Crystal record: MgHgSbCl (Pmm2)

This crystal was built from MgHgPCl (Pmm2; itself a randomly generated crystal) by replacing P by Sb.

PBE+D3(BJ): plane-wave DFT (VASP), gave the structure
HSE06@PBE: hybrid DFT (GPAW), at the PBE+D3(BJ) geometry
PET-MAD-S 1.6+D3(BJ): machine-learned potential, relaxed for itself

Computing times, on virtual CPUs of a shared server
Method | k-points | One run
PBE+D3(BJ) (VASP) | 7×7×6 | not given
r2SCAN+rVV10 (VASP) | 7×7×6 | not given
HSE06@PBE (GPAW) | 4×4×3 | 2.1 min on 4 CPUs
PET-MAD-S 1.6+D3(BJ) | n/a | under 1 s on 1 CPU
One run is the wall time to compute the 4-atom cell from scratch, at fixed geometry with those k-points, plus any analysis of its bands, orbitals and charges, which differs between methods.

The cell's proportions changed by 30% as it relaxed. The HSE06@PBE k-mesh misses a band edge, which was reached by a step of 0.55 eV along the PBE+D3(BJ) bands. Spin-orbit coupling is left out of the properties listed below, though the crystal holds Hg.

data_MgHgSbCl
_symmetry_space_group_name_H-M 'Pmm2'
_symmetry_Int_Tables_number 25
_cell_length_a 4.915
_cell_length_b 5.011
_cell_length_c 4.769
_cell_angle_alpha 90
_cell_angle_beta 90
_cell_angle_gamma 90
loop_
_atom_site_label
_atom_site_fract_x
_atom_site_fract_y
_atom_site_fract_z
Mg1 0 0 0.4071
Sb1 0 0.5 0.6658
Cl1 0.5 0 0.267
Hg1 0.5 0.5 0.8963

At 0 K, PBE+D3(BJ) finds no imaginary vibration at the zone centre, though PET-MAD-S 1.6+D3(BJ) finds a vibration that is very soft or unstable.

Method | Band gap (eV) | Formation energy (eV/atom) | Volume per atom (Å³) | Bulk modulus (GPa)
PBE+D3(BJ) | 0.68 | −0.525 | 29.36 | 22
HSE06@PBE | 1.19 | n/a | n/a | n/a
PET-MAD-S 1.6+D3(BJ) | n/a | −0.665 | 31.00 | 24

In PBE+D3(BJ) the gap is indirect; the valence edge is mainly Sb p; the conduction edge is mainly Hg p and Hg s. Local-orbital PBE+D3(BJ) in the program CP2K has no result, as it failed a test of convergence. Local-orbital vdW-DF-cx in the program SIESTA has no result, as it relaxes the crystal to another structure.